Relaxed crystal structures

Pb27RhTi2O33 (P1), relaxed in r2SCAN+rVV10:
{"group": "P1", "cell": {"a": 10.131, "b": 10.135, "c": 13.078, "alpha": 69.97, "beta": 74.81, "gamma": 102.7}, "sites": [["Pb", "1a", 0.0133, 0, 0.9867], ["Pb", "1a", 0.4086, 0.092, 0.8876], ["Pb", "1a", 0.4715, 0.7023, 0.6182], ["Pb", "1a", 0.9489, 0.9115, 0.7537], ["Pb", "1a", 0.8864, 0.2983, 0.0217], ["Pb", "1a", 0.4972, 0.1905, 0.1138], ["Pb", "1a", 0.2836, 0.3956, 0.9057], ["Pb", "1a", 0.56, 0.8133, 0.8358], ["Pb", "1a", 0.7696, 0.6064, 0.0445], ["Pb", "1a", 0.6831, -0.001, 0.3231], ["Pb", "1a", 0.0984, 0.1043, 0.2118], ["Pb", "1a", 0.1574, 0.6937, 0.9465], ["Pb", "1a", 0.6179, 0.895, 0.0773], ["Pb", "1a", 0.5544, 0.3055, 0.3418], ["Pb", "1a", 0.1526, 0.1885, 0.4513], ["Pb", "1a", 0.9516, 0.3947, 0.2452], ["Pb", "1a", 0.2226, 0.8034, 0.1734], ["Pb", "1a", 0.4323, 0.604, 0.3793], ["Pb", "1a", 0.3447, 0.0028, 0.6526], ["Pb", "1a", 0.7561, 0.1071, 0.5485], ["Pb", "1a", 0.8246, 0.6963, 0.2842], ["Pb", "1a", 0.2833, 0.8954, 0.4115], ["Pb", "1a", 0.2197, 0.3086, 0.677], ["Pb", "1a", 0.8141, 0.2174, 0.7838], ["Pb", "1a", 0.6202, 0.404, 0.5946], ["Pb", "1a", 0.8697, 0.7879, 0.5308], ["Pb", "1a", 0.0643, 0.6014, 0.718], ["Rh", "1a", 0.7299, 0.5014, 0.7695], ["Ti", "1a", 0.4588, 0.5002, 0.0425], ["Ti", "1a", 0.122, 0.4994, 0.3815], ["O", "1a", 0.5833, 0.5, 0.9183], ["O", "1a", 0.5989, 0.0016, 0.8965], ["O", "1a", 0.4365, 0.5043, 0.5647], ["O", "1a", 0.8347, 0.1044, 0.9693], ["O", "1a", 0.3971, 0.1972, 0.707], ["O", "1a", 0.6891, 0.8973, 0.5076], ["O", "1a", 0.1256, 0.8065, 0.7678], ["O", "1a", 0.6134, 0.3014, 0.7899], ["O", "1a", 0.6434, 0.5992, 0.653], ["O", "1a", 0.8726, 0.7014, 0.7222], ["O", "1a", 0.8506, 0.4036, 0.8517], ["O", "1a", 0.2405, 0.4989, 0.2606], ["O", "1a", 0.2765, -0.0006, 0.2265], ["O", "1a", 0.1024, 0.4974, 0.8961], ["O", "1a", 0.5037, 0.1027, 0.2997], ["O", "1a", 0.0735, 0.1984, 0.0349], ["O", "1a", 0.3652, 0.8939, 0.8317], ["O", "1a", 0.7995, 0.8, 0.1008], ["O", "1a", 0.3179, 0.3041, 0.0917], ["O", "1a", 0.3446, 0.5941, 0.9612], ["O", "1a", 0.5731, 0.6962, 0.0235], ["O", "1a", 0.5447, 0.4064, 0.1545], ["O", "1a", 0.8623, 0.5024, 0.6365], ["O", "1a", 0.9333, 0.0004, 0.5705], ["O", "1a", 0.7735, 0.5012, 0.2299], ["O", "1a", 0.168, 0.1086, 0.6333], ["O", "1a", 0.7355, 0.2008, 0.3692], ["O", "1a", 0.0336, 0.8969, 0.1684], ["O", "1a", 0.4653, 0.8022, 0.4298], ["O", "1a", 0.9745, 0.3033, 0.4328], ["O", "1a", 1.0048, 0.5946, 0.3011], ["O", "1a", 0.2342, 0.6967, 0.3623], ["O", "1a", 0.205, 0.406, 0.494]]}

Pb9TiO11 (P1), no spin, relaxed in r2SCAN+rVV10:
{"group": "P1", "cell": {"a": 10.137, "b": 10.141, "c": 13.101, "alpha": 69.89, "beta": 74.99, "gamma": 102.79}, "sites": [["Pb", "1a", 0.0133, 0, 0.9867], ["Pb", "1a", 0.4116, 0.0934, 0.8858], ["Pb", "1a", 0.4724, 0.7016, 0.6179], ["Pb", "1a", 0.9494, 0.909, 0.7525], ["Pb", "1a", 0.8865, 0.2987, 0.0208], ["Pb", "1a", 0.4966, 0.1884, 0.1133], ["Pb", "1a", 0.283, 0.3947, 0.9049], ["Pb", "1a", 0.5621, 0.8143, 0.8341], ["Pb", "1a", 0.7716, 0.6069, 0.0437], ["Pb", "1a", 0.6824, -0.0009, 0.323], ["Pb", "1a", 0.0989, 0.1057, 0.2106], ["Pb", "1a", 0.1603, 0.6943, 0.9456], ["Pb", "1a", 0.6179, 0.8935, 0.0768], ["Pb", "1a", 0.5539, 0.3061, 0.34], ["Pb", "1a", 0.1512, 0.1912, 0.4508], ["Pb", "1a", 0.9506, 0.3954, 0.2468], ["Pb", "1a", 0.2199, 0.8021, 0.1755], ["Pb", "1a", 0.4279, 0.6032, 0.3807], ["Pb", "1a", 0.3454, 0.0025, 0.6515], ["Pb", "1a", 0.7542, 0.106, 0.5487], ["Pb", "1a", 0.8224, 0.6971, 0.2839], ["Pb", "1a", 0.2836, 0.8972, 0.4116], ["Pb", "1a", 0.2189, 0.306, 0.6779], ["Pb", "1a", 0.8146, 0.2154, 0.7843], ["Pb", "1a", 0.6186, 0.403, 0.5936], ["Pb", "1a", 0.8706, 0.7901, 0.5295], ["Pb", "1a", 0.0666, 0.6015, 0.7179], ["Ti", "1a", 0.7354, 0.5016, 0.7636], ["Ti", "1a", 0.4629, 0.5, 0.0385], ["Ti", "1a", 0.1155, 0.4999, 0.3867], ["O", "1a", 0.5871, 0.4996, 0.9147], ["O", "1a", 0.6014, 0.0013, 0.8958], ["O", "1a", 0.4348, 0.5035, 0.5655], ["O", "1a", 0.8341, 0.1038, 0.9699], ["O", "1a", 0.3984, 0.1975, 0.7051], ["O", "1a", 0.689, 0.8968, 0.5072], ["O", "1a", 0.1274, 0.8051, 0.7676], ["O", "1a", 0.6143, 0.3014, 0.7885], ["O", "1a", 0.6421, 0.5977, 0.6572], ["O", "1a", 0.8745, 0.7014, 0.7212], ["O", "1a", 0.8466, 0.4045, 0.853], ["O", "1a", 0.2338, 0.4993, 0.2663], ["O", "1a", 0.2755, -0.0006, 0.227], ["O", "1a", 0.1027, 0.4973, 0.8966], ["O", "1a", 0.5039, 0.1033, 0.2984], ["O", "1a", 0.0739, 0.1985, 0.0344], ["O", "1a", 0.368, 0.8944, 0.8299], ["O", "1a", 0.7996, 0.7998, 0.1001], ["O", "1a", 0.3196, 0.3043, 0.0896], ["O", "1a", 0.3478, 0.5939, 0.9591], ["O", "1a", 0.5751, 0.6954, 0.0217], ["O", "1a", 0.5462, 0.4062, 0.1518], ["O", "1a", 0.8628, 0.5025, 0.6364], ["O", "1a", 0.9323, 0.0007, 0.569], ["O", "1a", 0.7725, 0.5015, 0.2297], ["O", "1a", 0.1686, 0.1076, 0.6319], ["O", "1a", 0.7337, 0.2007, 0.3696], ["O", "1a", 0.0322, 0.8971, 0.169], ["O", "1a", 0.4645, 0.8028, 0.4295], ["O", "1a", 0.9703, 0.3033, 0.4352], ["O", "1a", 1.0006, 0.5951, 0.3033], ["O", "1a", 0.2304, 0.6973, 0.3653], ["O", "1a", 0.2009, 0.4054, 0.4972]]}

Pb27Ti2MoO33 (P1), relaxed in r2SCAN+rVV10:
{"group": "P1", "cell": {"a": 10.096, "b": 10.1, "c": 13.135, "alpha": 69.18, "beta": 76.36, "gamma": 103.32}, "sites": [["Pb", "1a", 0.0133, 0, 0.9867], ["Pb", "1a", 0.4176, 0.0941, 0.8836], ["Pb", "1a", 0.4808, 0.6992, 0.6095], ["Pb", "1a", 0.9557, 0.9111, 0.7416], ["Pb", "1a", 0.8905, 0.3035, 0.016], ["Pb", "1a", 0.4856, 0.2065, 0.1166], ["Pb", "1a", 0.2852, 0.3976, 0.9197], ["Pb", "1a", 0.5446, 0.7957, 0.8501], ["Pb", "1a", 0.7465, 0.6055, 0.0478], ["Pb", "1a", 0.6808, 0.0035, 0.3171], ["Pb", "1a", 0.0866, 0.0966, 0.2184], ["Pb", "1a", 0.1453, 0.6951, 0.9475], ["Pb", "1a", 0.6157, 0.9072, 0.0769], ["Pb", "1a", 0.5566, 0.3071, 0.3475], ["Pb", "1a", 0.1576, 0.2129, 0.4441], ["Pb", "1a", 0.9558, 0.3999, 0.2528], ["Pb", "1a", 0.2116, 0.7918, 0.185], ["Pb", "1a", 0.4122, 0.6046, 0.3759], ["Pb", "1a", 0.349, 0.0016, 0.6507], ["Pb", "1a", 0.7551, 0.0956, 0.55], ["Pb", "1a", 0.8129, 0.697, 0.2823], ["Pb", "1a", 0.2824, 0.9059, 0.4117], ["Pb", "1a", 0.2265, 0.308, 0.6794], ["Pb", "1a", 0.8247, 0.2044, 0.7787], ["Pb", "1a", 0.6229, 0.3977, 0.5796], ["Pb", "1a", 0.8856, 0.7993, 0.5103], ["Pb", "1a", 0.0873, 0.6049, 0.7092], ["Mo", "1a", 0.7196, 0.5019, 0.7796], ["Ti", "1a", 0.3832, 0.502, 0.1154], ["Ti", "1a", 0.0509, 0.5011, 0.4491], ["O", "1a", 0.6007, 0.5026, 0.8978], ["O", "1a", 0.6066, 0.0036, 0.8903], ["O", "1a", 0.4439, 0.5028, 0.5569], ["O", "1a", 0.8383, 0.1119, 0.9635], ["O", "1a", 0.4082, 0.1988, 0.7028], ["O", "1a", 0.6963, 0.891, 0.4999], ["O", "1a", 0.1286, 0.804, 0.7605], ["O", "1a", 0.6424, 0.3121, 0.769], ["O", "1a", 0.6683, 0.5899, 0.6418], ["O", "1a", 0.8869, 0.691, 0.701], ["O", "1a", 0.8611, 0.4132, 0.828], ["O", "1a", 0.2649, 0.5017, 0.2339], ["O", "1a", 0.2724, 0.0012, 0.227], ["O", "1a", 0.1048, 0.4995, 0.8924], ["O", "1a", 0.5028, 0.1114, 0.2988], ["O", "1a", 0.0693, 0.198, 0.0388], ["O", "1a", 0.3582, 0.8921, 0.8367], ["O", "1a", 0.7923, 0.8056, 0.097], ["O", "1a", 0.3019, 0.3091, 0.1073], ["O", "1a", 0.3265, 0.5908, 0.9783], ["O", "1a", 0.5491, 0.6955, 0.0378], ["O", "1a", 0.5245, 0.4132, 0.1668], ["O", "1a", 0.9333, 0.5003, 0.568], ["O", "1a", 0.943, 0.0004, 0.5581], ["O", "1a", 0.7727, 0.5027, 0.2267], ["O", "1a", 0.1735, 0.1116, 0.6311], ["O", "1a", 0.7372, 0.1981, 0.3713], ["O", "1a", 0.0261, 0.8923, 0.1699], ["O", "1a", 0.4608, 0.8058, 0.4284], ["O", "1a", 0.9694, 0.3079, 0.4411], ["O", "1a", 0.9932, 0.5909, 0.3134], ["O", "1a", 0.2167, 0.6945, 0.3724], ["O", "1a", 0.1932, 0.4122, 0.5002]]}

Pb9TiO11 (P4), no spin, relaxed in r2SCAN+rVV10:
{"group": "P4", "cell": {"a": 8.847, "c": 4.854}, "sites": [["Pb", "1a", 0, 0, 0], ["Pb", "4d", 0.0948, 0.3058, 0.5209], ["Pb", "4d", 0.2093, 0.6023, 0.015], ["Ti", "1b", 0.5, 0.5, 0.6161], ["O", "1b", 0.5, 0.5, 0.2611], ["O", "2c", 0, 0.5, 0.7838], ["O", "4d", 0.1102, 0.8033, 0.7592], ["O", "4d", 0.307, 0.4108, 0.7429]]}

Pb27PdTi2O33 (P1), relaxed in r2SCAN+rVV10:
{"group": "P1", "cell": {"a": 10.089, "b": 10.104, "c": 12.954, "alpha": 70.16, "beta": 74.24, "gamma": 102.49}, "sites": [["Pb", "1a", 0.0133, 0, 0.9867], ["Pb", "1a", 0.4117, 0.0846, 0.8916], ["Pb", "1a", 0.4678, 0.6999, 0.6239], ["Pb", "1a", 0.9447, 0.909, 0.757], ["Pb", "1a", 0.897, 0.3031, 0.0227], ["Pb", "1a", 0.5037, 0.2383, 0.0927], ["Pb", "1a", 0.3013, 0.4036, 0.9206], ["Pb", "1a", 0.5462, 0.7832, 0.8577], ["Pb", "1a", 0.7363, 0.5986, 0.0397], ["Pb", "1a", 0.6807, 0, 0.3252], ["Pb", "1a", 0.0859, 0.0939, 0.2217], ["Pb", "1a", 0.1402, 0.694, 0.9485], ["Pb", "1a", 0.6192, 0.9124, 0.0805], ["Pb", "1a", 0.5509, 0.3009, 0.3543], ["Pb", "1a", 0.1525, 0.1862, 0.4575], ["Pb", "1a", 0.9436, 0.3907, 0.2486], ["Pb", "1a", 0.2199, 0.8097, 0.1725], ["Pb", "1a", 0.4329, 0.6081, 0.383], ["Pb", "1a", 0.3453, 0.0008, 0.6556], ["Pb", "1a", 0.7529, 0.0933, 0.5586], ["Pb", "1a", 0.8135, 0.691, 0.2806], ["Pb", "1a", 0.2876, 0.9115, 0.4037], ["Pb", "1a", 0.2266, 0.3097, 0.6844], ["Pb", "1a", 0.8222, 0.2196, 0.7796], ["Pb", "1a", 0.6325, 0.4033, 0.5951], ["Pb", "1a", 0.8708, 0.7749, 0.5318], ["Pb", "1a", 0.068, 0.6012, 0.712], ["Pd", "1a", 0.7291, 0.4974, 0.7758], ["Ti", "1a", 0.3775, 0.5005, 0.1236], ["Ti", "1a", 0.1143, 0.4997, 0.3896], ["O", "1a", 0.5863, 0.4881, 0.9278], ["O", "1a", 0.6052, -0.0038, 0.8968], ["O", "1a", 0.4418, 0.507, 0.565], ["O", "1a", 0.8414, 0.1131, 0.9688], ["O", "1a", 0.401, 0.1944, 0.711], ["O", "1a", 0.6846, 0.8903, 0.513], ["O", "1a", 0.1229, 0.8079, 0.7647], ["O", "1a", 0.6184, 0.2951, 0.794], ["O", "1a", 0.6381, 0.5906, 0.6634], ["O", "1a", 0.8728, 0.6996, 0.7229], ["O", "1a", 0.8542, 0.4065, 0.8524], ["O", "1a", 0.2469, 0.4974, 0.2554], ["O", "1a", 0.2744, 0.005, 0.2199], ["O", "1a", 0.1103, 0.5005, 0.8947], ["O", "1a", 0.5091, 0.1112, 0.3005], ["O", "1a", 0.08, 0.1954, 0.0394], ["O", "1a", 0.3592, 0.8837, 0.8372], ["O", "1a", 0.7923, 0.8039, 0.0977], ["O", "1a", 0.2989, 0.3124, 0.1159], ["O", "1a", 0.3217, 0.5878, 0.9921], ["O", "1a", 0.5386, 0.6882, 0.0515], ["O", "1a", 0.5152, 0.4119, 0.1753], ["O", "1a", 0.8689, 0.5033, 0.6289], ["O", "1a", 0.9372, -0.0047, 0.5707], ["O", "1a", 0.7681, 0.4938, 0.2276], ["O", "1a", 0.1678, 0.1123, 0.6381], ["O", "1a", 0.7362, 0.1965, 0.3792], ["O", "1a", 0.0245, 0.888, 0.1721], ["O", "1a", 0.4593, 0.8044, 0.4322], ["O", "1a", 0.9774, 0.304, 0.4415], ["O", "1a", 0.998, 0.5844, 0.309], ["O", "1a", 0.2252, 0.6957, 0.3633], ["O", "1a", 0.203, 0.4148, 0.4964]]}

Pb27Ti2RuO33 (P1), relaxed in r2SCAN+rVV10:
{"group": "P1", "cell": {"a": 10.145, "b": 10.148, "c": 13.101, "alpha": 69.95, "beta": 74.88, "gamma": 102.76}, "sites": [["Pb", "1a", 0.0133, 0, 0.9867], ["Pb", "1a", 0.4109, 0.093, 0.886], ["Pb", "1a", 0.4716, 0.7027, 0.618], ["Pb", "1a", 0.9494, 0.9102, 0.7525], ["Pb", "1a", 0.8872, 0.2985, 0.021], ["Pb", "1a", 0.4969, 0.187, 0.1136], ["Pb", "1a", 0.2833, 0.3953, 0.9039], ["Pb", "1a", 0.5636, 0.8157, 0.8334], ["Pb", "1a", 0.7734, 0.6071, 0.0437], ["Pb", "1a", 0.682, -0.0007, 0.3234], ["Pb", "1a", 0.0996, 0.1068, 0.2099], ["Pb", "1a", 0.162, 0.6951, 0.9458], ["Pb", "1a", 0.6179, 0.8917, 0.0777], ["Pb", "1a", 0.5536, 0.3064, 0.3395], ["Pb", "1a", 0.1502, 0.1908, 0.4507], ["Pb", "1a", 0.9502, 0.396, 0.246], ["Pb", "1a", 0.2204, 0.8035, 0.1748], ["Pb", "1a", 0.428, 0.6033, 0.3813], ["Pb", "1a", 0.3449, 0.0035, 0.6516], ["Pb", "1a", 0.7537, 0.109, 0.5481], ["Pb", "1a", 0.823, 0.6975, 0.2842], ["Pb", "1a", 0.2827, 0.8965, 0.412], ["Pb", "1a", 0.216, 0.3062, 0.6779], ["Pb", "1a", 0.814, 0.2135, 0.7854], ["Pb", "1a", 0.6156, 0.4029, 0.5934], ["Pb", "1a", 0.87, 0.7932, 0.5286], ["Pb", "1a", 0.0681, 0.6032, 0.7183], ["Ru", "1a", 0.7335, 0.5017, 0.7657], ["Ti", "1a", 0.4651, 0.5001, 0.0369], ["Ti", "1a", 0.1174, 0.5006, 0.3842], ["O", "1a", 0.5901, 0.5, 0.9119], ["O", "1a", 0.6005, -0.0006, 0.8976], ["O", "1a", 0.4314, 0.5034, 0.5664], ["O", "1a", 0.8335, 0.1022, 0.9716], ["O", "1a", 0.3948, 0.1969, 0.7062], ["O", "1a", 0.6876, 0.8995, 0.5075], ["O", "1a", 0.1281, 0.8065, 0.7689], ["O", "1a", 0.6158, 0.2981, 0.7852], ["O", "1a", 0.6442, 0.5998, 0.6515], ["O", "1a", 0.8804, 0.7056, 0.7162], ["O", "1a", 0.8524, 0.4037, 0.8507], ["O", "1a", 0.2359, 0.5003, 0.2639], ["O", "1a", 0.2754, 0, 0.227], ["O", "1a", 0.1041, 0.4983, 0.8975], ["O", "1a", 0.5032, 0.1026, 0.2986], ["O", "1a", 0.0744, 0.1996, 0.0334], ["O", "1a", 0.3697, 0.8956, 0.8296], ["O", "1a", 0.8004, 0.7992, 0.1003], ["O", "1a", 0.3216, 0.3053, 0.0877], ["O", "1a", 0.3508, 0.5949, 0.958], ["O", "1a", 0.5773, 0.6942, 0.021], ["O", "1a", 0.5478, 0.4057, 0.15], ["O", "1a", 0.8626, 0.5026, 0.6362], ["O", "1a", 0.9309, 0.0033, 0.5692], ["O", "1a", 0.7722, 0.5019, 0.2298], ["O", "1a", 0.1673, 0.1074, 0.6316], ["O", "1a", 0.7334, 0.202, 0.3686], ["O", "1a", 0.0326, 0.8986, 0.1686], ["O", "1a", 0.4642, 0.8027, 0.4302], ["O", "1a", 0.9706, 0.3052, 0.433], ["O", "1a", 1.0021, 0.5966, 0.3017], ["O", "1a", 0.2311, 0.6974, 0.3646], ["O", "1a", 0.2, 0.405, 0.4961]]}

Pb27Ti2IrO33 (P1), relaxed in r2SCAN+rVV10:
{"group": "P1", "cell": {"a": 10.085, "b": 10.113, "c": 12.942, "alpha": 70.13, "beta": 74.21, "gamma": 102.31}, "sites": [["Pb", "1a", 0.0133, 0, 0.9867], ["Pb", "1a", 0.4144, 0.0875, 0.891], ["Pb", "1a", 0.4709, 0.6986, 0.6236], ["Pb", "1a", 0.9456, 0.9069, 0.7558], ["Pb", "1a", 0.8956, 0.3044, 0.0208], ["Pb", "1a", 0.4975, 0.2299, 0.1005], ["Pb", "1a", 0.2973, 0.4018, 0.9221], ["Pb", "1a", 0.5472, 0.7845, 0.8582], ["Pb", "1a", 0.7367, 0.5988, 0.0424], ["Pb", "1a", 0.6804, -0.0003, 0.3246], ["Pb", "1a", 0.0839, 0.0945, 0.2223], ["Pb", "1a", 0.1424, 0.6956, 0.9482], ["Pb", "1a", 0.6191, 0.9114, 0.0814], ["Pb", "1a", 0.5501, 0.3005, 0.3553], ["Pb", "1a", 0.1526, 0.1874, 0.4564], ["Pb", "1a", 0.9431, 0.3914, 0.2486], ["Pb", "1a", 0.219, 0.8097, 0.1732], ["Pb", "1a", 0.4312, 0.6073, 0.3834], ["Pb", "1a", 0.3471, 0.0005, 0.6553], ["Pb", "1a", 0.7527, 0.0919, 0.5578], ["Pb", "1a", 0.8133, 0.6918, 0.282], ["Pb", "1a", 0.2859, 0.9091, 0.4062], ["Pb", "1a", 0.2265, 0.308, 0.6843], ["Pb", "1a", 0.8233, 0.2156, 0.7788], ["Pb", "1a", 0.633, 0.401, 0.5935], ["Pb", "1a", 0.8752, 0.7761, 0.5291], ["Pb", "1a", 0.0732, 0.603, 0.7099], ["Ir", "1a", 0.732, 0.4972, 0.7742], ["Ti", "1a", 0.3759, 0.5004, 0.1258], ["Ti", "1a", 0.1108, 0.4998, 0.392], ["O", "1a", 0.5969, 0.4887, 0.9207], ["O", "1a", 0.6064, -0.0058, 0.8979], ["O", "1a", 0.4408, 0.5056, 0.5648], ["O", "1a", 0.8403, 0.1114, 0.9701], ["O", "1a", 0.4017, 0.194, 0.71], ["O", "1a", 0.686, 0.8908, 0.5111], ["O", "1a", 0.1264, 0.8078, 0.7646], ["O", "1a", 0.6212, 0.2923, 0.7906], ["O", "1a", 0.6425, 0.5903, 0.6602], ["O", "1a", 0.8796, 0.7021, 0.7188], ["O", "1a", 0.8605, 0.4065, 0.8476], ["O", "1a", 0.2448, 0.4986, 0.2568], ["O", "1a", 0.2739, 0.006, 0.2211], ["O", "1a", 0.112, 0.5011, 0.8956], ["O", "1a", 0.5068, 0.1112, 0.3002], ["O", "1a", 0.0792, 0.1966, 0.0392], ["O", "1a", 0.3616, 0.8843, 0.8376], ["O", "1a", 0.7926, 0.8027, 0.098], ["O", "1a", 0.2977, 0.3128, 0.1174], ["O", "1a", 0.3239, 0.5875, 0.9921], ["O", "1a", 0.5378, 0.6867, 0.0534], ["O", "1a", 0.5145, 0.4113, 0.1754], ["O", "1a", 0.872, 0.5039, 0.6264], ["O", "1a", 0.9383, -0.0031, 0.5682], ["O", "1a", 0.7661, 0.494, 0.2292], ["O", "1a", 0.1692, 0.1116, 0.6365], ["O", "1a", 0.7355, 0.1963, 0.378], ["O", "1a", 0.0239, 0.8896, 0.1728], ["O", "1a", 0.4595, 0.8044, 0.4318], ["O", "1a", 0.9757, 0.3055, 0.4407], ["O", "1a", 0.9972, 0.5864, 0.3082], ["O", "1a", 0.2229, 0.6961, 0.3647], ["O", "1a", 0.2008, 0.4144, 0.4971]]}

AgPb27Ti2O33 (P1), relaxed in r2SCAN+rVV10:
{"group": "P1", "cell": {"a": 10.13, "b": 10.127, "c": 13.073, "alpha": 69.92, "beta": 74.97, "gamma": 102.86}, "sites": [["Pb", "1a", 0.0133, 0, 0.9867], ["Pb", "1a", 0.4131, 0.0946, 0.887], ["Pb", "1a", 0.4792, 0.7001, 0.6176], ["Pb", "1a", 0.9537, 0.9069, 0.7497], ["Pb", "1a", 0.8891, 0.2996, 0.0201], ["Pb", "1a", 0.4868, 0.2149, 0.1177], ["Pb", "1a", 0.2872, 0.3993, 0.9266], ["Pb", "1a", 0.541, 0.7894, 0.8609], ["Pb", "1a", 0.7366, 0.6018, 0.0512], ["Pb", "1a", 0.6826, -0.001, 0.3225], ["Pb", "1a", 0.0828, 0.0885, 0.2229], ["Pb", "1a", 0.1387, 0.695, 0.9495], ["Pb", "1a", 0.619, 0.912, 0.082], ["Pb", "1a", 0.5562, 0.2993, 0.3557], ["Pb", "1a", 0.1646, 0.1834, 0.4496], ["Pb", "1a", 0.9521, 0.3918, 0.2412], ["Pb", "1a", 0.2302, 0.8088, 0.1682], ["Pb", "1a", 0.444, 0.6068, 0.3763], ["Pb", "1a", 0.3503, -0.0017, 0.656], ["Pb", "1a", 0.7672, 0.0991, 0.548], ["Pb", "1a", 0.8288, 0.6916, 0.2814], ["Pb", "1a", 0.2855, 0.8926, 0.4095], ["Pb", "1a", 0.2301, 0.3098, 0.6739], ["Pb", "1a", 0.8203, 0.2078, 0.7801], ["Pb", "1a", 0.6314, 0.4002, 0.5864], ["Pb", "1a", 0.8823, 0.7831, 0.5212], ["Pb", "1a", 0.0787, 0.5982, 0.7129], ["Ag", "1a", 0.7357, 0.4993, 0.767], ["Ti", "1a", 0.4052, 0.4999, 0.096], ["Ti", "1a", 0.1356, 0.4966, 0.372], ["O", "1a", 0.5351, 0.5013, 0.9678], ["O", "1a", 0.6015, 0.0033, 0.8976], ["O", "1a", 0.4475, 0.5056, 0.5614], ["O", "1a", 0.8413, 0.1114, 0.9633], ["O", "1a", 0.4057, 0.1978, 0.7049], ["O", "1a", 0.6952, 0.892, 0.506], ["O", "1a", 0.1291, 0.8032, 0.7612], ["O", "1a", 0.6264, 0.2999, 0.7804], ["O", "1a", 0.6541, 0.5948, 0.6485], ["O", "1a", 0.8865, 0.6986, 0.7118], ["O", "1a", 0.8582, 0.4037, 0.843], ["O", "1a", 0.2581, 0.4974, 0.2466], ["O", "1a", 0.2739, -0.0014, 0.2273], ["O", "1a", 0.1012, 0.4964, 0.8977], ["O", "1a", 0.5032, 0.1042, 0.3048], ["O", "1a", 0.0682, 0.1926, 0.0428], ["O", "1a", 0.3551, 0.8903, 0.8405], ["O", "1a", 0.7944, 0.8052, 0.1027], ["O", "1a", 0.2863, 0.2986, 0.1227], ["O", "1a", 0.3104, 0.5925, 0.9898], ["O", "1a", 0.5434, 0.7023, 0.0518], ["O", "1a", 0.518, 0.4064, 0.1856], ["O", "1a", 0.9, 0.5056, 0.5965], ["O", "1a", 0.9452, -0.0056, 0.5655], ["O", "1a", 0.7739, 0.4968, 0.23], ["O", "1a", 0.1743, 0.1065, 0.6338], ["O", "1a", 0.7428, 0.1968, 0.3715], ["O", "1a", 0.0364, 0.8894, 0.1659], ["O", "1a", 0.4663, 0.8003, 0.4318], ["O", "1a", 0.9905, 0.3004, 0.4268], ["O", "1a", 1.0154, 0.5882, 0.297], ["O", "1a", 0.2438, 0.693, 0.355], ["O", "1a", 0.2195, 0.407, 0.4851]]}

Pb27AuTi2O33 (P1), relaxed in r2SCAN+rVV10:
{"group": "P1", "cell": {"a": 10.124, "b": 10.132, "c": 13.038, "alpha": 70.07, "beta": 74.45, "gamma": 102.61}, "sites": [["Pb", "1a", 0.0133, 0, 0.9867], ["Pb", "1a", 0.4104, 0.0871, 0.8916], ["Pb", "1a", 0.4717, 0.7082, 0.6159], ["Pb", "1a", 0.9473, 0.9135, 0.7559], ["Pb", "1a", 0.9043, 0.3055, 0.019], ["Pb", "1a", 0.5024, 0.2362, 0.0973], ["Pb", "1a", 0.3062, 0.4105, 0.9178], ["Pb", "1a", 0.5488, 0.79, 0.8575], ["Pb", "1a", 0.7397, 0.6019, 0.0429], ["Pb", "1a", 0.6851, 0.007, 0.3213], ["Pb", "1a", 0.0892, 0.1005, 0.2169], ["Pb", "1a", 0.145, 0.6988, 0.9472], ["Pb", "1a", 0.62, 0.9126, 0.0819], ["Pb", "1a", 0.5517, 0.3033, 0.3531], ["Pb", "1a", 0.1523, 0.1873, 0.4567], ["Pb", "1a", 0.9441, 0.3958, 0.2453], ["Pb", "1a", 0.2207, 0.8139, 0.1717], ["Pb", "1a", 0.4336, 0.608, 0.3814], ["Pb", "1a", 0.3464, 0.005, 0.6556], ["Pb", "1a", 0.755, 0.1002, 0.554], ["Pb", "1a", 0.8163, 0.6949, 0.2808], ["Pb", "1a", 0.291, 0.9117, 0.4022], ["Pb", "1a", 0.225, 0.3116, 0.6827], ["Pb", "1a", 0.822, 0.2176, 0.7812], ["Pb", "1a", 0.63, 0.4064, 0.5932], ["Pb", "1a", 0.8736, 0.7819, 0.5288], ["Pb", "1a", 0.075, 0.6069, 0.7114], ["Au", "1a", 0.7275, 0.5006, 0.778], ["Ti", "1a", 0.3817, 0.5044, 0.1213], ["Ti", "1a", 0.1184, 0.5021, 0.3841], ["O", "1a", 0.5877, 0.4911, 0.9282], ["O", "1a", 0.6028, -0.0022, 0.8999], ["O", "1a", 0.4352, 0.5053, 0.5633], ["O", "1a", 0.8399, 0.1081, 0.9713], ["O", "1a", 0.3988, 0.1973, 0.7122], ["O", "1a", 0.6898, 0.9028, 0.5065], ["O", "1a", 0.1249, 0.8125, 0.7651], ["O", "1a", 0.6175, 0.2962, 0.794], ["O", "1a", 0.642, 0.6062, 0.6411], ["O", "1a", 0.8765, 0.7054, 0.7215], ["O", "1a", 0.8782, 0.4011, 0.8474], ["O", "1a", 0.2508, 0.5012, 0.2514], ["O", "1a", 0.2751, 0.0087, 0.2202], ["O", "1a", 0.1205, 0.51, 0.8923], ["O", "1a", 0.5099, 0.114, 0.2988], ["O", "1a", 0.0863, 0.2006, 0.0333], ["O", "1a", 0.3626, 0.8884, 0.8358], ["O", "1a", 0.793, 0.8031, 0.1002], ["O", "1a", 0.3025, 0.3169, 0.1128], ["O", "1a", 0.3277, 0.5934, 0.9907], ["O", "1a", 0.5435, 0.6908, 0.0506], ["O", "1a", 0.5175, 0.414, 0.1741], ["O", "1a", 0.8657, 0.507, 0.6302], ["O", "1a", 0.9367, 0.0001, 0.5715], ["O", "1a", 0.7677, 0.4982, 0.2285], ["O", "1a", 0.1695, 0.1153, 0.6358], ["O", "1a", 0.7371, 0.2038, 0.3748], ["O", "1a", 0.0262, 0.893, 0.171], ["O", "1a", 0.4663, 0.8078, 0.4262], ["O", "1a", 0.9798, 0.3079, 0.434], ["O", "1a", 1.0017, 0.5898, 0.3057], ["O", "1a", 0.2291, 0.6974, 0.3604], ["O", "1a", 0.2002, 0.4145, 0.4934]]}
